Relaxed structures from a DFT study of P on W's site at the 1/2⟨111⟩ edge dislocation in W (Im-3m)

They can include metastable forms and reference structures, such as a clean host or a free molecule. Learned potentials proposed many of the starting structures, and made any amorphous part.

The defect in the dipole's cell (PW608), relaxed in PBEsol with the first 428 atoms held:
609
Lattice="39.8148 0 0 0.4843 31.2347 -2.5757 0 0 7.7272" pbc="T T T"
W 19.298 15.622 -1.289
W 0.711 15.689 -1.291
W 3.355 15.82 -1.294
W 16.659 15.759 -1.286
W 6.01 15.929 -1.294
W 14.012 15.882 -1.284
W 8.679 15.984 -1.291
W 11.351 15.967 -1.287
W 0.592 20.234 -1.29
W 3.272 20.339 -1.292
W 16.762 20.297 -1.286
W 5.967 20.417 -1.292
W 11.377 20.444 -1.288
W 14.076 20.389 -1.286
W 8.672 20.455 -1.29
W 0.388 24.712 -1.285
W 3.152 24.807 -1.289
W 16.925 24.777 -1.291
W 5.909 24.88 -1.291
W 8.663 24.918 -1.29
W 11.415 24.911 -1.289
W 14.168 24.861 -1.289
W 19.92 29.047 -1.291
W 40.011 29.091 -1.287
W 3.028 29.21 -1.289
W 17.08 29.177 -1.29
W 5.849 29.31 -1.29
W 14.257 29.289 -1.29
W 8.653 29.368 -1.291
W 11.45 29.361 -1.29
W 5.374 9.097 -0.057
W 7.901 9.272 -0.063
W 0.574 0.068 -0.001
W 17.627 0.074 -0.002
W 3.426 0.197 -0.001
W 14.772 0.211 -0.003
W 6.273 0.311 -0.003
W 11.928 0.324 0
W 9.102 0.365 -0.002
W 26.237 4.12 -0.001
W 29.012 4.095 0
W 31.789 4.123 0.001
W 23.455 4.192 0
W 34.573 4.195 0
W 20.657 4.295 0.002
W 37.372 4.295 -0.003
W 0.37 4.408 -0.006
W 17.84 4.415 0.005
W 3.21 4.536 -0.01
W 14.991 4.553 0.006
W 6.105 4.687 -0.01
W 12.079 4.715 -0.001
W 9.093 4.819 0
W 23.569 8.638 -0.002
W 26.292 8.576 -0.002
W 29.019 8.553 -0.001
W 31.748 8.574 0.001
W 34.474 8.634 0.002
W 20.855 8.729 0.001
W 37.193 8.722 -0.002
W 18.154 8.838 0.008
W 39.901 8.827 -0.008
W 2.76 8.949 -0.023
W 15.489 8.968 0.026
W 10.375 9.293 0.041
W 37.052 13.234 0.002
W 21.007 13.252 -0.003
W 18.364 13.384 -0.001
W 39.701 13.363 0
W 2.523 13.502 -0.004
W 15.731 13.528 0.002
W 5.157 13.643 -0.005
W 7.801 13.742 -0.004
W 13.098 13.666 0.002
W 10.452 13.753 0
W 18.472 17.949 0.001
W 39.592 17.923 -0.003
W 2.43 18.047 -0.005
W 5.097 18.148 -0.005
W 15.82 18.071 0.002
W 7.779 18.21 -0.003
W 10.468 18.217 0
W 13.151 18.166 0.002
W 2.308 22.552 -0.002
W 5.031 22.632 -0.004
W 15.933 22.578 -0.001
W 7.758 22.681 -0.003
W 10.486 22.687 -0.001
W 13.212 22.651 0
W 18.875 26.91 -0.005
W 39.164 26.873 0.003
W 2.158 26.983 0
W 16.072 27.02 -0.002
W 4.952 27.076 -0.002
W 7.733 27.134 -0.003
W 10.508 27.145 -0.002
W 13.285 27.104 -0.001
W 21.919 31.124 0
W 36.119 31.087 -0.002
W 38.972 31.217 -0.001
W 12.895 9.13 0.063
W 7.845 6.914 1.249
W 25.276 1.925 1.288
W 28.078 1.872 1.288
W 30.875 1.887 1.288
W 22.458 2.027 1.288
W 33.685 1.962 1.288
W 36.509 2.071 1.286
W 19.623 2.152 1.289
W 39.346 2.193 1.285
W 2.385 2.325 1.284
W 16.77 2.29 1.288
W 13.895 2.44 1.286
W 5.261 2.468 1.286
W 8.141 2.579 1.282
W 11.014 2.568 1.288
W 28.098 6.325 1.287
W 30.85 6.332 1.288
W 22.591 6.436 1.289
W 25.346 6.362 1.287
W 33.605 6.383 1.288
W 19.829 6.534 1.292
W 36.365 6.465 1.286
W 17.058 6.646 1.3
W 39.13 6.564 1.281
W 2.091 6.674 1.271
W 4.908 6.789 1.259
W 14.248 6.765 1.31
W 11.331 6.902 1.325
W 25.418 10.831 1.284
W 28.12 10.79 1.286
W 30.826 10.796 1.288
W 33.528 10.847 1.29
W 22.728 10.913 1.284
W 36.219 10.936 1.29
W 20.054 11.022 1.287
W 38.894 11.047 1.287
W 17.401 11.149 1.293
W 1.731 11.175 1.279
W 4.355 11.326 1.27
W 14.775 11.3 1.302
W 6.958 11.479 1.267
W 9.565 11.543 1.288
W 12.173 11.461 1.306
W 38.766 15.598 1.287
W 1.592 15.734 1.284
W 17.539 15.714 1.289
W 14.896 15.844 1.292
W 4.239 15.86 1.281
W 12.24 15.945 1.29
W 6.899 15.955 1.283
W 9.57 15.986 1.287
W 1.483 20.271 1.284
W 17.653 20.261 1.288
W 4.169 20.369 1.283
W 6.868 20.435 1.285
W 12.278 20.431 1.289
W 14.973 20.361 1.29
W 9.574 20.457 1.287
W 1.309 24.746 1.289
W 17.845 24.745 1.283
W 4.072 24.835 1.286
W 15.086 24.836 1.286
W 6.828 24.898 1.285
W 9.58 24.921 1.286
W 12.332 24.899 1.287
W 38.115 29.006 1.289
W 1.141 29.131 1.288
W 18.025 29.135 1.285
W 3.97 29.246 1.286
W 6.786 29.336 1.285
W 12.383 29.343 1.285
W 15.196 29.255 1.286
W 9.586 29.374 1.285
W 3.644 8.994 2.544
W 6.228 9.16 2.504
W 8.746 9.3 2.54
W 18.579 0.028 2.575
W 1.525 0.112 2.575
W 4.377 0.238 2.574
W 15.724 0.166 2.573
W 7.218 0.338 2.571
W 12.874 0.291 2.574
W 10.042 0.362 2.574
W 27.163 4.106 2.575
W 29.937 4.099 2.576
W 32.716 4.143 2.576
W 24.384 4.164 2.575
W 35.505 4.226 2.575
W 21.591 4.258 2.577
W 38.308 4.331 2.572
W 1.313 4.449 2.568
W 18.781 4.373 2.579
W 15.946 4.505 2.583
W 4.167 4.583 2.566
W 7.089 4.737 2.574
W 13.058 4.661 2.581
W 10.076 4.81 2.566
W 24.476 8.614 2.573
W 27.2 8.563 2.574
W 29.928 8.555 2.576
W 32.656 8.59 2.577
W 21.758 8.696 2.575
W 35.381 8.661 2.577
W 19.052 8.8 2.581
W 38.098 8.755 2.572
W 0.982 8.865 2.564
W 16.375 8.921 2.593
W 13.754 9.07 2.625
W 11.222 9.255 2.642
W 21.891 13.211 2.572
W 19.244 13.339 2.574
W 37.936 13.276 2.577
W 0.766 13.408 2.574
W 16.608 13.479 2.577
W 3.401 13.55 2.571
W 13.976 13.623 2.578
W 6.037 13.683 2.571
W 11.336 13.732 2.577
W 8.685 13.758 2.573
W 0.66 17.966 2.572
W 16.705 18.033 2.577
W 3.317 18.084 2.57
W 14.043 18.138 2.578
W 5.99 18.174 2.571
W 8.675 18.219 2.573
W 11.364 18.205 2.576
W 0.498 22.487 2.577
W 16.838 22.548 2.574
W 3.215 22.581 2.572
W 14.12 22.63 2.576
W 5.939 22.653 2.572
W 8.667 22.688 2.573
W 11.395 22.68 2.575
W 40.102 26.911 2.577
W 3.09 27.016 2.574
W 17.005 26.986 2.572
W 5.88 27.1 2.573
W 8.658 27.144 2.573
W 11.433 27.137 2.574
W 14.212 27.08 2.574
W 22.871 31.078 2.576
W 37.07 31.13 2.574
W 20.015 31.216 2.575
W 3.022 6.712 3.841
W 5.87 6.835 3.829
W 5.223 11.382 3.842
W 7.826 11.514 3.846
W 26.212 1.9 3.864
W 29.01 1.869 3.864
W 31.81 1.906 3.864
W 23.399 1.989 3.863
W 34.625 1.996 3.863
W 20.57 2.109 3.864
W 37.454 2.111 3.861
W 0.48 2.236 3.86
W 17.724 2.243 3.864
W 3.342 2.372 3.86
W 14.856 2.39 3.862
W 6.223 2.512 3.862
W 11.973 2.532 3.86
W 9.099 2.584 3.859
W 26.263 6.345 3.862
W 29.015 6.322 3.863
W 31.768 6.345 3.864
W 23.51 6.408 3.863
W 34.524 6.407 3.863
W 20.75 6.499 3.866
W 37.286 6.497 3.86
W 0.238 6.599 3.854
W 17.984 6.607 3.872
W 15.193 6.724 3.884
W 8.96 6.919 3.85
W 12.319 6.864 3.899
W 26.318 10.813 3.861
W 29.022 10.786 3.862
W 31.728 10.808 3.864
W 23.624 10.882 3.859
W 34.427 10.874 3.866
W 20.943 10.983 3.861
W 37.113 10.971 3.865
W 18.283 11.105 3.866
W 39.78 11.088 3.86
W 2.609 11.222 3.852
W 15.648 11.246 3.874
W 13.041 11.413 3.883
W 10.437 11.53 3.874
W 39.646 15.643 3.862
W 18.419 15.668 3.863
W 2.473 15.778 3.858
W 15.778 15.802 3.867
W 5.124 15.897 3.857
W 13.127 15.916 3.867
W 7.788 15.974 3.86
W 10.46 15.981 3.864
W 2.377 20.306 3.859
W 15.868 20.331 3.865
W 5.068 20.395 3.859
W 7.77 20.447 3.861
W 13.178 20.412 3.865
W 10.476 20.453 3.863
W 2.231 24.778 3.863
W 16.005 24.808 3.861
W 4.99 24.859 3.861
W 7.746 24.911 3.861
W 10.498 24.919 3.862
W 13.25 24.882 3.862
W 39.063 29.049 3.864
W 18.971 29.092 3.86
W 2.086 29.171 3.863
W 16.137 29.217 3.861
W 4.91 29.28 3.861
W 13.319 29.319 3.861
W 7.72 29.356 3.861
W 10.518 29.371 3.861
W 16.676 0.12 5.149
W 5.325 0.277 5.149
W 13.822 0.253 5.149
W 8.161 0.356 5.148
W 36.438 4.259 5.149
W 39.246 4.369 5.146
W 2.259 4.491 5.142
W 5.133 4.634 5.141
W 11.078 4.768 5.137
W 25.384 8.593 5.149
W 39.001 8.79 5.146
W 1.873 8.905 5.135
W 4.513 9.043 5.108
W 7.064 9.223 5.073
W 20.125 13.295 5.148
W 1.645 13.455 5.149
W 4.278 13.598 5.146
W 6.918 13.717 5.147
W 1.544 18.008 5.147
W 4.206 18.118 5.146
W 6.884 18.195 5.147
W 17.742 22.515 5.148
W 4.122 22.608 5.147
W 6.848 22.669 5.148
W 17.939 26.949 5.147
W 6.806 27.119 5.148
W 9.583 27.148 5.149
W 15.141 27.052 5.149
W 39.438 0.025 5.15
W 2.475 0.155 5.151
W 10.984 0.347 5.151
W 25.311 4.14 5.151
W 28.088 4.098 5.151
W 30.863 4.108 5.152
W 22.524 4.224 5.152
W 33.644 4.167 5.151
W 19.72 4.334 5.154
W 16.896 4.459 5.158
W 14.028 4.606 5.156
W 8.095 4.783 5.159
W 28.11 8.556 5.15
W 30.838 8.562 5.152
W 33.565 8.611 5.153
W 22.663 8.666 5.15
W 36.287 8.69 5.151
W 19.952 8.763 5.154
W 17.263 8.878 5.163
W 14.616 9.017 5.187
W 12.057 9.2 5.225
W 9.556 9.3 5.156
W 36.167 13.195 5.154
W 38.819 13.319 5.152
W 17.486 13.431 5.151
W 14.854 13.577 5.154
W 12.218 13.703 5.154
W 9.568 13.762 5.15
W 17.589 17.992 5.153
W 14.932 18.106 5.154
W 9.572 18.221 5.15
W 12.259 18.189 5.153
W 1.403 22.52 5.151
W 15.027 22.606 5.151
W 9.577 22.69 5.15
W 12.304 22.668 5.151
W 1.223 26.947 5.152
W 4.022 27.047 5.15
W 12.358 27.123 5.15
W 35.168 31.045 5.15
W 20.968 31.17 5.151
W 38.021 31.173 5.15
W 27.145 1.883 6.44
W 29.943 1.875 6.44
W 32.746 1.932 6.439
W 24.338 1.955 6.439
W 35.567 2.032 6.438
W 21.515 2.067 6.44
W 18.675 2.197 6.44
W 38.399 2.151 6.436
W 1.431 2.28 6.436
W 15.814 2.339 6.439
W 4.301 2.42 6.437
W 12.933 2.49 6.436
W 7.182 2.55 6.436
W 10.057 2.582 6.439
W 27.181 6.332 6.438
W 29.933 6.325 6.439
W 24.428 6.383 6.439
W 32.686 6.362 6.44
W 35.444 6.435 6.438
W 21.671 6.467 6.441
W 38.208 6.53 6.435
W 1.163 6.636 6.426
W 18.907 6.569 6.446
W 3.961 6.749 6.413
W 6.849 6.882 6.393
W 27.219 10.799 6.437
W 29.924 10.788 6.439
W 32.629 10.825 6.441
W 21.835 10.947 6.436
W 24.52 10.855 6.435
W 35.324 10.903 6.442
W 38.005 11.008 6.439
W 0.849 11.131 6.433
W 19.167 11.063 6.44
W 16.523 11.196 6.447
W 3.483 11.273 6.424
W 6.089 11.435 6.417
W 8.694 11.537 6.429
W 16.128 6.685 6.456
W 13.293 6.811 6.466
W 10.273 6.922 6.451
W 13.906 11.357 6.457
W 11.304 11.501 6.455
W 27.295 19.733 -1.319
W 29.889 19.725 -1.262
W 32.488 19.825 -1.255
W 24.698 19.897 -1.31
W 35.1 19.98 -1.269
W 22.082 20.055 -1.299
W 37.741 20.115 -1.282
W 19.433 20.183 -1.291
W 28.378 24.254 -1.27
W 25.325 24.422 -1.313
W 31.748 24.359 -1.255
W 34.625 24.491 -1.262
W 22.476 24.558 -1.306
W 37.427 24.605 -1.276
W 19.694 24.674 -1.297
W 28.541 28.65 -1.291
W 25.668 28.75 -1.287
W 31.408 28.685 -1.288
W 34.29 28.82 -1.288
W 22.785 28.902 -1.289
W 37.162 28.961 -1.287
W 26.648 22.067 -0.083
W 29.024 13.024 -0.001
W 31.712 13.05 0.002
W 23.665 13.14 -0.005
W 26.338 13.057 -0.003
W 34.389 13.127 0.003
W 26.38 17.541 -0.005
W 29.028 17.485 -0.001
W 31.677 17.527 0.004
W 23.746 17.675 -0.006
W 34.313 17.653 0.005
W 21.114 17.817 -0.003
W 36.948 17.791 0.002
P 29.034 21.901 -0.025
W 24.019 22.232 -0.042
W 34.041 22.206 0.046
W 36.706 22.339 0.016
W 21.349 22.368 -0.016
W 18.65 22.481 -0.006
W 39.404 22.451 0.005
W 30.496 26.442 -0.01
W 27.526 26.458 0.007
W 24.579 26.633 -0.005
W 33.454 26.604 0.006
W 36.331 26.75 0.007
W 21.705 26.784 -0.008
W 27.612 30.892 -0.002
W 30.433 30.883 0.002
W 24.775 30.988 0
W 33.267 30.963 0
W 31.417 22.045 0.087
W 25.472 15.333 1.283
W 28.136 15.264 1.285
W 30.808 15.271 1.29
W 22.819 15.445 1.282
W 33.471 15.351 1.292
W 36.122 15.468 1.291
W 20.179 15.578 1.286
W 28.173 19.736 1.258
W 30.766 19.718 1.319
W 25.574 19.847 1.256
W 33.363 19.872 1.31
W 22.961 20.007 1.27
W 35.978 20.027 1.3
W 20.319 20.143 1.281
W 38.627 20.156 1.29
W 29.596 24.246 1.255
W 26.284 24.378 1.258
W 32.704 24.397 1.317
W 23.414 24.517 1.263
W 35.565 24.53 1.307
W 20.617 24.637 1.276
W 38.352 24.642 1.296
W 29.495 28.646 1.29
W 26.629 28.703 1.288
W 32.368 28.726 1.286
W 23.744 28.851 1.288
W 35.25 28.868 1.288
W 20.874 28.999 1.285
W 27.394 21.991 2.511
W 24.863 22.178 2.519
W 27.232 13.04 2.573
W 29.92 13.025 2.576
W 24.553 13.106 2.571
W 32.606 13.071 2.578
W 35.279 13.16 2.578
W 27.264 17.52 2.565
W 29.912 17.483 2.58
W 24.624 17.628 2.567
W 32.554 17.568 2.582
W 35.19 17.699 2.58
W 21.992 17.771 2.571
W 37.827 17.836 2.576
W 19.355 17.906 2.575
W 29.852 21.927 2.611
W 22.236 22.326 2.551
W 34.936 22.253 2.606
W 19.549 22.445 2.569
W 37.606 22.379 2.587
W 28.523 26.409 2.573
W 31.484 26.488 2.566
W 25.547 26.579 2.574
W 22.657 26.736 2.568
W 34.417 26.654 2.58
W 37.28 26.793 2.582
W 19.817 26.87 2.57
W 28.552 30.878 2.576
W 31.375 30.901 2.578
W 25.723 30.95 2.575
W 34.217 31.002 2.575
W 32.352 22.076 2.651
W 26.424 19.781 3.831
W 23.827 19.949 3.842
W 27.28 24.332 3.84
W 24.36 24.475 3.841
W 21.546 24.598 3.848
W 26.356 15.3 3.859
W 29.027 15.261 3.863
W 31.698 15.29 3.867
W 23.702 15.405 3.857
W 34.356 15.387 3.869
W 21.059 15.533 3.86
W 37.003 15.511 3.866
W 29.03 19.691 3.862
W 31.636 19.765 3.896
W 34.234 19.922 3.886
W 21.201 20.099 3.854
W 36.859 20.072 3.873
W 18.545 20.223 3.862
W 39.514 20.196 3.864
W 30.735 24.318 3.886
W 33.676 24.45 3.888
W 36.497 24.568 3.88
W 18.769 24.71 3.857
W 39.278 24.677 3.869
W 27.587 28.668 3.861
W 30.449 28.658 3.865
W 24.708 28.799 3.865
W 33.327 28.771 3.861
W 36.206 28.915 3.864
W 21.829 28.951 3.862
W 28.128 13.028 5.149
W 25.445 13.08 5.147
W 22.777 13.174 5.148
W 28.144 17.488 5.146
W 25.505 17.585 5.144
W 22.871 17.722 5.146
W 28.214 21.931 5.103
W 25.713 22.105 5.083
W 23.121 22.28 5.124
W 20.449 22.408 5.14
W 23.617 26.685 5.147
W 20.758 26.828 5.145
W 26.669 30.916 5.15
W 30.817 13.035 5.152
W 33.5 13.094 5.155
W 30.792 17.509 5.161
W 33.434 17.608 5.159
W 36.069 17.746 5.156
W 20.235 17.862 5.15
W 38.708 17.881 5.151
W 30.67 21.974 5.217
W 33.198 22.152 5.214
W 35.819 22.297 5.178
W 38.505 22.416 5.158
W 29.504 26.402 5.154
W 26.54 26.511 5.158
W 32.482 26.554 5.152
W 35.379 26.704 5.158
W 38.222 26.833 5.156
W 29.495 30.874 5.151
W 32.321 30.929 5.153
W 23.824 31.031 5.152
W 27.246 15.278 6.435
W 29.917 15.261 6.44
W 32.584 15.32 6.442
W 24.585 15.366 6.434
W 35.24 15.426 6.444
W 21.939 15.489 6.435
W 37.884 15.556 6.44
